Relaxed surfaces of KHf3N4 (R-3m)

Miller indices refer to the conventional cell with roughly a = 3.2 Å, c = 35.1 Å. A slab's termination, or an adsorbate's site, needn't be the most stable one. Unless it was free, the lattice is the bulk crystal's, which may come from another functional.

A (0001) slab with CO added as an adsorbate (CHf12K4N16O), relaxed in r2SCAN with the first 18 atoms held:
34
Lattice="3.2374 5.6074 0 -3.2374 5.6074 0 0 0 27.2465" pbc="T T F"
K 0 5.542 6.624
K 0 11.149 6.624
N 0 3.767 8.717
N -1.619 6.519 8.667
N 1.619 6.519 8.667
N 0 9.374 8.717
Hf 0 1.887 9.569
Hf -1.619 4.667 9.645
Hf 1.619 4.667 9.645
Hf 0 7.495 9.569
N 0 0.008 11.116
N 0 5.615 11.116
N -1.619 8.401 11.093
N 1.619 8.401 11.093
Hf 0 3.738 12.373
Hf -1.619 6.542 12.373
Hf 1.619 6.542 12.373
Hf 0 9.346 12.373
N -0.001 1.861 13.627
N 1.619 4.683 13.65
N 0 7.468 13.627
N -1.619 4.683 13.65
Hf -1.619 2.813 15.099
Hf 1.618 2.813 15.098
Hf 0 5.594 15.182
Hf -0.001 11.202 15.183
N 0 3.712 16.024
N -0.001 9.319 16.024
N -1.619 6.567 16.072
N 1.618 6.569 16.079
K 0.001 1.953 18.129
K -0.003 7.557 18.127
C -1.648 5.167 19.321
O -1.619 4.003 19.407

A (0001) slab with CO added as an adsorbate (CHf12K4N16O), relaxed in r2SCAN with the first 18 atoms held:
34
Lattice="3.2374 5.6074 0 -3.2374 5.6074 0 0 0 27.2465" pbc="T T F"
K 0 5.542 6.624
K 0 11.149 6.624
N 0 3.767 8.717
N -1.619 6.519 8.667
N 1.619 6.519 8.667
N 0 9.374 8.717
Hf 0 1.887 9.569
Hf -1.619 4.667 9.645
Hf 1.619 4.667 9.645
Hf 0 7.495 9.569
N 0 0.008 11.116
N 0 5.615 11.116
N -1.619 8.401 11.093
N 1.619 8.401 11.093
Hf 0 3.738 12.373
Hf -1.619 6.542 12.373
Hf 1.619 6.542 12.373
Hf 0 9.346 12.373
N 0.001 1.872 13.626
N -1.613 4.674 13.638
N 1.612 4.673 13.639
N -0.001 7.473 13.638
Hf 0.003 5.606 15.083
Hf -1.608 8.417 15.161
Hf 1.609 8.416 15.162
Hf 0 11.204 15.162
N 0 9.346 16.018
N 0 3.745 16.06
N -1.614 6.539 16.06
N 1.614 6.538 16.06
K 0.021 1.908 18.144
K -0.072 5.633 18.254
C 0.506 8.442 19.341
O -1.987 3.736 19.423
